Relaxed structures from a DFT study of interstitial H in amorphous In-Ga-Sn-Zn oxide (In:Ga:Sn:Zn = 2:1:1:2)

They can include metastable forms and reference structures, such as a clean host or a free molecule. Learned potentials proposed many of the starting structures, and made any amorphous part.

A periodic cell (Ga10In20O85Sn10Zn20), relaxed in r2SCAN:
145
Lattice="12.0614 0 0 0 12.0614 0 0 0 12.0614" pbc="T T T"
O 10.207 9.546 0.041
O 4.992 10.492 0.038
In 5.412 1.569 0.137
O 1.979 2.821 0.14
O 7.22 2.673 0.199
O 0.506 8.158 0.238
Sn 0.122 10.209 0.174
O 2.69 5.774 0.396
O 3.516 0.56 0.545
O 3.638 8.272 0.796
O 11.277 2.969 0.918
Ga 2.051 7.415 0.9
In 1.127 4.515 0.967
O 6.579 7.945 1.131
Zn 6.568 10.236 1.085
O 6.485 5.056 1.373
Zn 11.565 1.125 1.511
O 6.292 0.232 1.581
O 4.684 2.869 1.721
Zn 8.353 0.202 1.786
Sn 2.845 2.057 1.841
Zn 3.907 10.904 1.755
O 9.904 7.362 1.997
Ga 4.942 7.994 2.037
Zn 7.354 3.359 2.141
In 7.898 6.465 2.082
Zn 9.654 9.335 2.064
Ga 10.45 3.949 2.193
O 11.827 9.999 2.19
O 7.977 10.293 2.31
Zn 4.865 4.653 2.449
O 11.783 5.197 2.373
O 8.834 4.61 2.468
O 1.158 1.188 2.599
O 2.221 3.827 2.735
O 1.574 7.406 2.699
O 10.129 0.538 2.766
O 5.019 9.558 2.996
O 2.377 10.491 2.991
O 3.763 0.64 3.137
O 7.801 1.74 3.221
O 4.366 6.588 3.157
Ga 1.158 9.173 3.275
In 5.861 0.656 3.561
In 11.358 6.78 3.578
Zn 10.879 11.07 3.643
O 10.785 3.052 3.796
O 7.261 7.29 3.92
Sn 2.032 0.114 4.118
O 5.999 4.508 4.136
O 9.566 9.716 4.125
Ga 9.468 1.699 4.153
In 0.863 3.564 4.294
Ga 2.615 6.683 4.29
In 7.44 9.452 4.344
O 11.964 8.536 4.514
O 1.019 5.773 4.787
Sn 5.665 6.353 4.914
O 2.513 8.475 4.914
O 0.347 11.303 4.858
O 6.04 11.006 4.954
O 1.971 1.928 5.061
In 4.22 9.745 5.081
O 5.424 1.699 5.269
O 10.177 6.042 5.31
Zn 9.992 4.107 5.397
O 3.757 5.83 5.542
O 8.607 2.838 5.611
O 10.258 0.902 5.697
Zn 10.321 9.044 5.727
O 3.048 11.452 5.741
In 6.568 3.365 5.847
O 5.598 8.211 5.763
O 11.839 3.794 6.1
Zn 1.075 8.812 6.161
In 3.59 2.033 6.327
Zn 8.581 6.704 6.34
O 8.377 8.685 6.36
Ga 11.644 11.963 6.399
O 6.856 5.584 6.483
O 8.126 11.608 6.602
Zn 6.142 0.079 6.665
In 11.982 5.945 6.668
O 11.421 7.975 7.042
O 10.714 10.531 7.09
Sn 8.948 1.24 7.297
O 4.861 3.573 7.255
O 3.786 9.388 7.395
O 7.061 1.856 7.525
O 2.182 3.222 7.5
In 3.277 5.049 7.493
Ga 8.281 10.089 7.613
O 4.466 0.706 7.722
O 0.51 0.804 7.67
O 1.721 6.542 7.703
Sn 0.219 2.854 7.867
In 5.539 8.426 7.933
O 1.27 9.753 7.948
In 2.898 11.318 7.917
O 10.228 2.565 8.028
O 8.852 5.743 8.143
Zn 2.59 8.207 8.345
O 6.503 10.377 8.267
O 4.741 6.305 8.407
O 11.671 4.859 8.496
Sn 6.687 5.59 8.593
Sn 11.422 9.347 8.602
In 5.495 2.243 8.924
Zn 9.714 4.243 8.887
O 7.226 7.526 8.863
O 9.32 9.423 9.053
O 9.056 0.311 9.273
Zn 9.274 7.278 9.317
O 6.874 3.84 9.483
O 2.165 0.896 9.835
O 2.51 4.635 9.777
In 0.832 6.108 9.751
O 11.282 7.648 9.773
O 3.836 10.964 9.793
O 0.362 2.631 9.916
Zn 0.205 0.612 10.104
O 5.223 8.733 10.107
O 11.46 10.753 10.082
O 2.521 7.527 10.169
Sn 5.826 10.768 10.195
O 6.322 0.699 10.377
Ga 2.415 2.779 10.379
O 4.309 2.654 10.582
O 9.365 3.554 10.633
In 8.379 1.747 10.741
In 3.88 5.956 10.66
Sn 9.371 10.813 10.68
O 5.925 5.952 10.782
Zn 11.184 3.541 11.121
In 6.9 7.847 11.087
Zn 3.542 9.116 11.083
O 7.522 10.02 11.111
Ga 2.826 11.853 11.111
O 8.784 6.885 11.226
Zn 6.847 4.429 11.539
O 11.882 5.43 11.514
O 2.036 10.301 11.674
O 9.108 0.242 12.013
In 10.693 7.237 11.981
O 0.071 0.14 12.053

A periodic cell (Ga10HIn20O85Sn10Zn20, charge +1), relaxed in r2SCAN:
146
Lattice="12.0614 0 0 0 12.0614 0 0 0 12.0614" pbc="T T T"
O 2.045 2.808 0.129
O 5.044 10.453 0.067
In 5.457 1.607 0.157
O 7.288 2.645 0.199
Sn 0.204 10.189 0.163
O 0.557 8.143 0.282
O 2.675 5.712 0.528
O 3.593 0.568 0.555
O 3.744 8.122 0.748
O 11.288 2.987 0.855
In 1.09 4.442 0.976
Ga 2.089 7.401 0.962
O 6.671 7.987 1.095
Zn 6.63 10.195 1.104
O 6.548 5.112 1.252
Zn 11.572 1.133 1.429
Zn 8.342 0.487 1.624
O 6.297 0.208 1.655
O 4.721 2.874 1.763
Zn 4.018 10.974 1.812
Sn 2.862 2.052 1.853
O 9.953 7.327 1.946
O 8.342 10.482 1.902
Ga 5.028 7.998 2.03
Zn 9.898 9.261 1.988
Zn 7.331 3.425 2.142
In 7.95 6.485 2.087
Ga 10.455 3.937 2.158
O 11.863 10.026 2.208
Zn 4.918 4.7 2.369
O 11.802 5.161 2.403
O 1.19 1.056 2.473
O 8.847 4.616 2.456
O 10.111 0.604 2.72
O 2.164 3.76 2.758
O 1.608 7.425 2.752
H 8.404 10.521 2.88
O 5.174 9.568 2.986
O 4.42 6.591 3.136
O 3.751 0.631 3.17
O 7.777 1.787 3.232
O 2.493 10.413 3.156
Ga 1.154 9.175 3.375
In 5.833 0.763 3.628
In 11.388 6.739 3.606
Zn 10.821 11.124 3.603
O 10.757 3.075 3.788
O 7.258 7.287 3.914
Sn 1.955 0.114 4.091
Ga 9.466 1.723 4.14
O 6.075 4.514 4.075
O 9.324 9.827 4.069
Ga 2.59 6.639 4.309
In 0.806 3.654 4.357
O 11.868 8.552 4.498
In 7.244 9.326 4.677
O 0.27 11.305 4.828
O 0.984 5.789 4.86
Sn 5.664 6.329 4.877
O 1.792 1.909 5.031
O 2.488 8.422 4.985
O 5.931 11.062 5.029
In 4.1 9.809 5.093
O 10.095 6.083 5.191
O 5.245 1.896 5.264
Zn 9.896 4.17 5.306
O 3.767 5.76 5.501
O 8.566 2.849 5.632
Zn 10.295 9.115 5.637
O 10.264 0.953 5.688
O 5.59 8.238 5.709
O 2.975 11.587 5.802
In 6.53 3.409 5.87
O 11.71 3.826 6.155
In 3.423 1.861 6.299
Zn 1.107 8.435 6.309
Zn 8.547 6.731 6.386
O 8.374 8.738 6.429
Ga 11.621 11.976 6.394
O 6.867 5.6 6.474
O 8.125 11.658 6.534
Zn 6.133 0.001 6.795
In 11.604 5.917 6.88
O 11.347 8.021 7.013
O 10.649 10.553 7.094
Sn 8.924 1.307 7.243
O 2.197 3.197 7.432
O 3.875 9.443 7.381
O 6.992 1.83 7.489
In 3.125 5.095 7.466
O 5.028 3.894 7.577
O 1.624 6.657 7.644
Ga 8.454 10.232 7.642
O 0.431 0.834 7.695
O 4.455 0.734 7.757
Sn 0.16 2.881 7.903
O 9.515 5.865 7.861
In 5.672 8.479 7.901
O 1.32 9.693 7.989
In 2.9 11.277 7.993
O 10.121 2.61 8.146
O 4.517 6.555 8.272
O 6.604 10.415 8.281
Zn 2.781 8.15 8.388
Sn 6.21 5.464 8.51
O 11.853 4.774 8.635
Sn 11.457 9.343 8.591
O 7.235 7.236 8.744
In 5.525 2.229 8.948
Zn 9.279 4.256 8.876
O 9.349 9.375 9.072
O 9.005 0.235 9.2
Zn 9.286 7.228 9.23
O 7.194 3.927 9.327
O 2.23 0.846 9.819
O 2.547 4.627 9.759
In 0.892 6.159 9.768
O 11.352 7.655 9.775
O 3.906 10.925 9.837
O 0.398 2.568 9.941
O 11.488 10.77 10.041
Zn 0.246 0.58 10.066
O 5.345 8.724 10.078
O 2.586 7.5 10.231
Sn 5.905 10.76 10.232
O 6.362 0.707 10.399
Ga 2.439 2.756 10.365
O 4.358 2.683 10.586
In 8.443 1.744 10.669
O 9.327 3.636 10.72
O 5.854 5.808 10.659
Sn 9.424 10.797 10.674
In 3.827 5.874 10.853
Zn 11.198 3.622 11.003
In 6.932 7.737 11.025
O 8.805 6.795 11.145
Zn 3.64 9.094 11.108
O 7.59 10.002 11.128
Ga 2.882 11.835 11.141
Zn 7.198 4.47 11.445
O 11.925 5.443 11.522
O 2.137 10.276 11.752
O 9.235 0.305 11.938
In 10.733 7.22 11.912
O 0.147 0.108 12.023
O 10.311 9.5 12.034

A periodic cell (Ga10HIn20O85Sn10Zn20, charge +1), relaxed in HSE06:
146
Lattice="12.0614 0 0 0 12.0614 0 0 0 12.0614" pbc="T T T"
O 2.053 2.816 0.139
O 5.045 10.463 0.052
In 5.447 1.579 0.162
O 7.254 2.643 0.173
Sn 0.196 10.195 0.155
O 0.544 8.158 0.287
O 2.636 5.721 0.512
O 3.587 0.564 0.557
O 3.744 8.09 0.728
O 11.305 3.003 0.875
In 1.084 4.44 0.979
Ga 2.074 7.408 0.958
O 6.657 7.975 1.095
Zn 6.626 10.183 1.1
O 6.543 5.107 1.273
Zn 11.59 1.145 1.442
Zn 8.355 0.446 1.645
O 6.299 0.201 1.662
O 4.71 2.861 1.759
Zn 4.007 10.976 1.82
Sn 2.861 2.05 1.854
O 9.938 7.324 1.945
O 8.336 10.455 1.92
Ga 5.012 7.99 2.027
Zn 9.903 9.254 1.958
Zn 7.369 3.4 2.096
In 7.943 6.481 2.095
Ga 10.473 3.957 2.175
O 11.843 10.031 2.195
O 8.852 4.615 2.418
Zn 4.941 4.674 2.406
O 11.798 5.201 2.38
O 1.21 1.051 2.477
O 10.115 0.617 2.727
O 1.621 7.452 2.748
O 2.142 3.744 2.753
H 8.425 10.465 2.897
O 5.113 9.565 2.97
O 4.42 6.594 3.149
O 2.459 10.431 3.147
O 3.758 0.635 3.173
O 7.776 1.783 3.228
Ga 1.137 9.186 3.356
In 5.835 0.756 3.623
In 11.388 6.735 3.624
Zn 10.818 11.131 3.605
O 10.767 3.089 3.8
O 7.238 7.292 3.908
Sn 1.967 0.116 4.094
Ga 9.462 1.736 4.14
O 6.048 4.52 4.119
O 9.311 9.841 4.085
Ga 2.597 6.66 4.307
In 0.832 3.656 4.374
O 11.864 8.556 4.485
In 7.267 9.312 4.707
O 0.999 5.791 4.831
O 0.271 11.341 4.825
Sn 5.658 6.337 4.89
O 1.836 1.914 5.018
O 2.496 8.436 4.981
O 5.954 11.04 5.005
In 4.116 9.799 5.077
O 10.109 6.074 5.21
O 5.28 1.858 5.291
Zn 9.926 4.15 5.345
O 3.768 5.785 5.51
O 8.558 2.852 5.627
Zn 10.301 9.132 5.648
O 10.234 0.942 5.685
O 5.605 8.24 5.716
O 2.993 11.568 5.791
In 6.532 3.409 5.879
O 11.748 3.842 6.159
In 3.437 1.864 6.301
Zn 1.105 8.458 6.295
Zn 8.55 6.718 6.411
O 8.388 8.735 6.443
Ga 11.616 11.997 6.391
O 6.86 5.606 6.482
O 8.118 11.664 6.571
Zn 6.135 0.03 6.763
In 11.602 5.928 6.898
O 11.36 8.027 7.014
O 10.677 10.559 7.093
Sn 8.925 1.308 7.253
O 2.21 3.21 7.408
O 3.882 9.421 7.376
O 7.009 1.853 7.513
In 3.128 5.097 7.462
O 5.039 3.891 7.58
O 1.624 6.642 7.64
O 4.453 0.736 7.749
O 0.43 0.868 7.671
Ga 8.433 10.227 7.658
Sn 0.175 2.892 7.904
O 9.521 5.863 7.883
In 5.665 8.472 7.914
O 1.329 9.697 7.985
In 2.937 11.244 7.971
O 10.132 2.624 8.093
O 4.517 6.547 8.265
O 6.596 10.394 8.291
Zn 2.767 8.136 8.38
Sn 6.2 5.469 8.508
O 11.868 4.777 8.626
Sn 11.469 9.352 8.587
O 7.218 7.23 8.746
In 5.521 2.223 8.948
Zn 9.266 4.236 8.88
O 9.361 9.391 9.065
O 9.015 0.246 9.208
Zn 9.291 7.243 9.235
O 7.174 3.961 9.352
O 2.235 0.853 9.839
O 2.556 4.623 9.764
In 0.889 6.152 9.767
O 11.37 7.669 9.765
O 3.913 10.925 9.824
O 0.411 2.575 9.93
O 11.485 10.771 10.031
Zn 0.257 0.585 10.074
O 5.349 8.725 10.083
O 2.572 7.498 10.224
Sn 5.908 10.752 10.23
O 6.352 0.693 10.398
Ga 2.447 2.754 10.379
O 4.368 2.661 10.585
In 8.43 1.722 10.684
O 9.351 3.564 10.69
O 5.812 5.832 10.663
Sn 9.426 10.796 10.665
In 3.798 5.892 10.858
Zn 11.206 3.612 11.011
In 6.928 7.737 11.028
O 8.812 6.843 11.14
Zn 3.641 9.099 11.114
O 7.593 10 11.111
Ga 2.898 11.828 11.134
Zn 7.067 4.451 11.445
O 11.92 5.449 11.513
O 2.121 10.285 11.74
O 9.202 0.279 11.935
In 10.736 7.222 11.908
O 0.107 0.099 12.025
O 10.317 9.508 12.014

A periodic cell (Ga10HIn20O85Sn10Zn20, charge +1), relaxed in r2SCAN:
146
Lattice="12.0614 0 0 0 12.0614 0 0 0 12.0614" pbc="T T T"
O 10.266 9.525 0.045
O 5.074 10.442 0.032
In 5.431 1.613 0.141
O 7.232 2.674 0.119
O 2.049 2.815 0.153
Sn 0.186 10.177 0.203
O 0.538 8.128 0.269
O 3.578 0.559 0.55
O 2.681 5.708 0.56
O 3.683 8.201 0.776
O 11.289 2.962 0.862
Zn 6.728 10.062 0.907
In 1.083 4.445 0.992
Ga 2.069 7.4 0.957
O 6.585 7.923 1.015
O 6.55 5.071 1.188
Zn 11.551 1.111 1.469
O 6.196 0.236 1.645
Zn 8.29 0.164 1.8
Zn 4.315 11.085 1.846
Sn 2.834 2.02 1.868
O 4.735 2.814 1.864
O 9.923 7.349 1.933
Zn 7.422 3.384 2.001
In 7.935 6.463 1.996
Ga 4.987 8.012 2.022
Zn 9.707 9.308 2.042
Ga 10.464 3.93 2.154
O 11.966 10.004 2.231
O 8.018 10.26 2.211
O 8.856 4.616 2.405
Zn 4.987 4.674 2.383
O 11.78 5.18 2.386
O 1.186 0.991 2.49
O 10.109 0.525 2.748
O 1.608 7.372 2.749
O 2.12 3.716 2.772
O 4.426 6.573 3.101
O 5.161 9.543 3.067
O 3.752 0.618 3.185
O 7.821 1.803 3.172
O 2.556 10.349 3.288
Ga 1.196 9.125 3.39
In 5.81 1.05 3.535
In 11.363 6.756 3.588
Zn 10.899 11.059 3.597
O 10.746 3.057 3.782
O 7.261 7.281 3.809
Sn 1.979 0.065 4.115
Ga 9.476 1.691 4.127
O 6.106 4.548 4.078
O 9.559 9.718 4.069
In 7.391 9.393 4.17
Ga 2.574 6.558 4.293
In 0.794 3.607 4.393
O 11.973 8.481 4.559
Sn 5.672 6.381 4.835
O 6.364 11.262 4.773
O 0.971 5.723 4.867
O 0.297 11.299 4.888
O 1.796 1.863 5.049
O 2.519 8.295 5.023
In 4.055 9.712 5.035
O 10.082 6.081 5.18
O 5.249 1.95 5.305
Zn 9.868 4.17 5.288
H 7.153 11.558 5.31
O 3.786 5.695 5.454
O 8.539 2.847 5.637
O 5.618 8.303 5.612
O 10.243 0.964 5.712
Zn 10.343 9.042 5.655
O 3.101 11.569 5.792
In 6.524 3.478 5.887
O 11.668 3.795 6.163
In 3.425 1.884 6.311
Zn 1.131 8.373 6.339
O 8.316 8.787 6.313
Zn 8.542 6.804 6.369
Ga 11.596 11.978 6.413
O 6.859 5.657 6.452
O 8.076 11.741 6.566
In 11.581 5.901 6.863
O 11.326 8.006 7.049
Zn 6.127 0.088 7.107
O 10.599 10.558 7.107
Sn 8.926 1.378 7.267
O 2.175 3.224 7.401
In 3.11 5.116 7.422
O 3.887 9.44 7.352
Ga 8.502 10.21 7.539
O 6.996 1.892 7.565
O 5.017 3.936 7.594
O 1.616 6.666 7.644
O 0.408 0.836 7.718
O 4.421 0.799 7.817
O 9.493 5.881 7.843
In 5.729 8.526 7.778
Sn 0.152 2.891 7.921
O 1.314 9.69 7.969
In 2.895 11.245 7.962
O 10.121 2.653 8.17
O 4.507 6.617 8.163
O 6.606 10.471 8.242
Zn 2.875 8.099 8.391
Sn 6.185 5.529 8.472
O 11.843 4.792 8.631
Sn 11.458 9.346 8.597
O 7.234 7.282 8.712
Zn 9.261 4.286 8.893
In 5.523 2.332 9.005
O 9.33 9.375 9.041
O 9.033 0.277 9.239
Zn 9.297 7.236 9.225
O 7.201 4.02 9.297
O 2.511 4.609 9.751
In 0.873 6.175 9.77
O 11.328 7.667 9.797
O 3.882 10.946 9.813
O 2.215 0.881 9.855
O 0.37 2.576 9.956
O 5.311 8.748 9.996
Zn 0.23 0.579 10.088
O 11.461 10.758 10.05
O 2.603 7.455 10.234
Sn 5.875 10.766 10.192
O 6.323 0.71 10.371
Ga 2.409 2.756 10.385
O 4.347 2.762 10.635
O 5.806 5.827 10.601
O 9.307 3.623 10.734
Sn 9.415 10.777 10.665
In 8.459 1.701 10.752
In 3.798 5.793 10.881
In 6.885 7.724 10.942
Zn 11.179 3.635 11.018
O 8.77 6.784 11.139
Zn 3.621 9.082 11.09
O 7.573 9.953 11.054
Ga 2.861 11.824 11.14
Zn 7.224 4.503 11.37
O 11.915 5.444 11.528
O 2.072 10.26 11.638
In 10.703 7.229 11.937
O 0.07 0.095 12.035
O 9.094 0.183 12.023

A periodic cell (Ga10HIn20O85Sn10Zn20, charge +1), relaxed in HSE06:
146
Lattice="12.0614 0 0 0 12.0614 0 0 0 12.0614" pbc="T T T"
O 10.275 9.531 0.028
O 5.101 10.443 0.029
In 5.421 1.613 0.142
O 7.214 2.663 0.105
O 2.056 2.817 0.165
Sn 0.18 10.179 0.196
O 0.531 8.14 0.281
O 3.585 0.563 0.546
O 2.657 5.714 0.551
O 3.687 8.183 0.768
O 11.305 2.976 0.88
Zn 6.769 10.004 0.868
In 1.082 4.442 0.993
Ga 2.062 7.405 0.959
O 6.579 7.904 1.003
O 6.559 5.069 1.195
Zn 11.576 1.12 1.472
O 6.193 0.26 1.66
Zn 8.288 0.152 1.803
Zn 4.393 11.116 1.839
Sn 2.835 2.011 1.873
O 4.714 2.818 1.857
O 9.909 7.347 1.931
Zn 7.45 3.372 1.977
In 7.934 6.458 2.009
Ga 4.985 8.014 2.021
Zn 9.729 9.305 2.043
Ga 10.484 3.948 2.168
O 11.951 10.014 2.22
O 8.024 10.248 2.197
O 11.771 5.226 2.344
O 8.866 4.616 2.378
Zn 5.007 4.668 2.398
O 1.212 0.963 2.491
O 10.108 0.548 2.744
O 2.082 3.686 2.769
O 1.624 7.394 2.751
O 4.431 6.582 3.108
O 5.151 9.544 3.065
O 3.765 0.608 3.184
O 7.819 1.811 3.18
O 2.533 10.332 3.334
Ga 1.167 9.129 3.374
In 5.818 1.05 3.553
In 11.365 6.737 3.608
Zn 10.903 11.087 3.599
O 10.756 3.074 3.795
O 7.24 7.301 3.797
Sn 1.999 0.056 4.122
Ga 9.475 1.706 4.121
O 6.104 4.57 4.097
In 7.407 9.403 4.149
O 9.56 9.742 4.064
Ga 2.572 6.561 4.293
In 0.815 3.594 4.42
O 11.961 8.472 4.546
O 6.422 11.27 4.747
O 0.976 5.708 4.838
Sn 5.663 6.395 4.839
O 0.297 11.337 4.889
O 1.835 1.855 5.041
O 2.518 8.272 5.049
In 4.035 9.682 5.018
O 10.091 6.073 5.198
O 5.249 1.969 5.302
Zn 9.888 4.153 5.321
H 7.186 11.562 5.31
O 3.788 5.697 5.451
O 8.524 2.856 5.648
O 5.605 8.3 5.621
O 10.213 0.961 5.707
Zn 10.344 9.057 5.652
O 3.118 11.543 5.793
In 6.519 3.49 5.886
O 11.693 3.808 6.174
In 3.435 1.888 6.319
Zn 1.122 8.371 6.34
O 8.33 8.788 6.307
Zn 8.534 6.8 6.39
Ga 11.585 11.998 6.412
O 6.843 5.663 6.457
O 8.075 11.742 6.596
In 11.562 5.907 6.888
Zn 6.142 0.084 7.14
O 11.33 8.008 7.051
O 10.617 10.56 7.103
Sn 8.919 1.384 7.268
O 2.177 3.236 7.381
In 3.108 5.116 7.41
O 3.884 9.412 7.36
Ga 8.499 10.201 7.538
O 6.997 1.894 7.582
O 5.022 3.933 7.596
O 1.609 6.646 7.645
O 0.386 0.869 7.706
O 4.417 0.795 7.811
In 5.716 8.518 7.786
Sn 0.154 2.902 7.93
O 9.489 5.885 7.863
In 2.931 11.208 7.948
O 1.316 9.692 7.97
O 10.117 2.664 8.133
O 4.496 6.602 8.164
O 6.598 10.453 8.247
Zn 2.86 8.078 8.392
Sn 6.169 5.528 8.469
O 11.844 4.794 8.631
Sn 11.466 9.353 8.591
O 7.209 7.275 8.706
Zn 9.24 4.27 8.897
In 5.514 2.328 9.002
O 9.341 9.384 9.03
O 9.036 0.282 9.244
Zn 9.309 7.253 9.231
O 7.182 4.04 9.306
O 2.51 4.603 9.762
In 0.867 6.168 9.772
O 11.348 7.682 9.791
O 3.889 10.949 9.812
O 2.214 0.89 9.875
O 0.372 2.584 9.951
O 5.313 8.748 10.004
O 11.453 10.758 10.036
Zn 0.234 0.583 10.088
O 2.587 7.451 10.237
Sn 5.879 10.758 10.194
O 6.311 0.698 10.368
Ga 2.411 2.756 10.401
O 4.354 2.747 10.628
O 5.772 5.833 10.599
O 9.309 3.571 10.718
Sn 9.422 10.776 10.654
In 8.444 1.68 10.755
In 3.773 5.806 10.879
In 6.879 7.707 10.929
Zn 11.174 3.633 11.029
O 7.582 9.943 11.023
O 8.78 6.822 11.127
Zn 3.623 9.09 11.102
Ga 2.867 11.824 11.139
Zn 7.151 4.484 11.368
O 11.91 5.451 11.522
O 2.062 10.271 11.635
In 10.707 7.233 11.941
O 0.039 0.083 12.03
O 9.066 0.163 12.01

A periodic cell (Ga10HIn20O85Sn10Zn20, charge +1), relaxed in r2SCAN:
146
Lattice="12.0614 0 0 0 12.0614 0 0 0 12.0614" pbc="T T T"
In 5.432 1.625 0.13
O 2.037 2.79 0.12
O 10.253 9.525 0.084
O 4.999 10.381 0.122
O 7.241 2.69 0.153
Sn 0.175 10.188 0.233
O 0.539 8.141 0.272
O 2.594 5.672 0.507
O 3.575 0.56 0.551
O 3.774 7.958 0.618
O 11.255 2.968 0.859
Ga 2.066 7.376 0.932
In 1.046 4.401 0.975
O 6.638 7.918 1.055
Zn 6.609 10.131 1.12
O 6.548 5.083 1.232
Zn 11.538 1.115 1.459
O 6.282 0.234 1.563
Zn 8.319 0.174 1.804
Sn 2.841 2.041 1.848
O 4.734 2.833 1.812
Zn 3.982 10.967 1.815
O 9.947 7.344 1.968
Ga 4.995 7.964 1.974
Zn 7.374 3.38 2.064
In 7.94 6.462 2.066
Zn 9.655 9.298 2.093
Ga 10.444 3.903 2.188
O 11.933 10.008 2.251
O 7.994 10.284 2.347
Zn 4.959 4.673 2.395
O 1.164 1.057 2.495
O 8.843 4.599 2.458
O 11.803 5.113 2.456
O 2.161 3.746 2.744
O 1.651 7.421 2.727
O 10.089 0.563 2.756
O 5.056 9.527 2.939
O 4.424 6.572 3.113
O 3.722 0.659 3.174
O 7.756 1.784 3.23
O 2.506 10.447 3.189
Ga 1.223 9.161 3.377
In 5.796 0.866 3.492
In 11.418 6.758 3.578
Zn 10.877 11.093 3.591
O 10.744 3.027 3.81
O 7.29 7.327 3.865
Sn 1.95 0.13 4.12
O 6.096 4.571 4.079
O 9.588 9.741 4.137
Ga 9.422 1.707 4.163
In 0.802 3.674 4.342
Ga 2.638 6.631 4.292
In 7.41 9.48 4.348
O 12.044 8.474 4.564
O 1.035 5.776 4.849
Sn 5.696 6.412 4.853
O 5.986 11.153 4.884
O 0.276 11.341 4.877
O 1.78 1.933 5.049
O 2.589 8.41 4.973
In 4.177 9.828 5.024
O 10.135 6.101 5.183
O 5.255 1.912 5.262
Zn 9.9 4.181 5.304
O 3.815 5.769 5.495
O 8.562 2.873 5.625
Zn 10.434 8.96 5.623
O 10.117 0.854 5.729
O 5.666 8.32 5.651
In 6.54 3.486 5.844
O 3.026 11.613 5.803
O 11.713 3.836 6.153
In 3.393 1.914 6.319
Zn 1.211 8.391 6.325
O 8.381 8.736 6.331
Zn 6.008 0.341 6.429
Zn 8.56 6.752 6.355
Ga 11.58 12 6.403
O 6.871 5.646 6.465
O 7.982 11.638 6.799
In 11.623 5.92 6.874
O 11.389 8.018 7.065
O 10.668 10.534 7.137
Sn 8.895 1.327 7.33
In 3.131 5.118 7.449
O 3.935 9.462 7.373
O 6.975 1.895 7.451
O 2.183 3.219 7.468
Ga 8.778 10.13 7.48
O 5.018 3.915 7.569
O 1.642 6.674 7.627
O 4.474 0.773 7.734
O 0.348 0.863 7.717
O 9.517 5.875 7.845
In 5.735 8.494 7.821
Sn 0.14 2.908 7.917
H 6.929 11.156 7.924
O 1.366 9.695 7.995
In 2.961 11.264 7.978
O 10.103 2.67 8.126
O 4.522 6.608 8.217
Zn 2.878 8.125 8.378
Sn 6.192 5.497 8.492
O 6.655 10.377 8.466
O 11.863 4.801 8.638
O 7.242 7.26 8.734
Sn 11.538 9.316 8.65
Zn 9.231 4.274 8.879
In 5.544 2.252 8.955
O 9.383 9.356 9.082
Zn 9.302 7.213 9.235
O 9.091 0.319 9.302
O 7.189 3.965 9.292
O 2.194 0.859 9.812
O 2.56 4.648 9.768
In 0.896 6.155 9.797
O 11.358 7.642 9.812
O 3.869 10.947 9.875
O 0.37 2.588 9.952
O 5.325 8.747 10.039
Zn 0.206 0.59 10.072
O 11.487 10.736 10.095
O 2.572 7.5 10.211
Sn 5.847 10.763 10.349
O 6.354 0.693 10.396
Ga 2.426 2.772 10.352
O 4.347 2.684 10.575
O 5.833 5.819 10.625
O 9.301 3.642 10.729
Sn 9.402 10.766 10.7
In 8.484 1.715 10.82
In 3.821 5.902 10.911
Zn 11.169 3.65 11.002
In 6.909 7.743 10.994
O 8.79 6.797 11.14
Zn 3.589 9.094 11.082
O 7.567 9.977 11.17
Ga 2.796 11.849 11.158
Zn 7.205 4.503 11.406
O 11.889 5.447 11.544
O 2.119 10.274 11.813
O 0.129 0.112 12.037
In 10.701 7.242 11.953
O 9.171 0.193 12.056
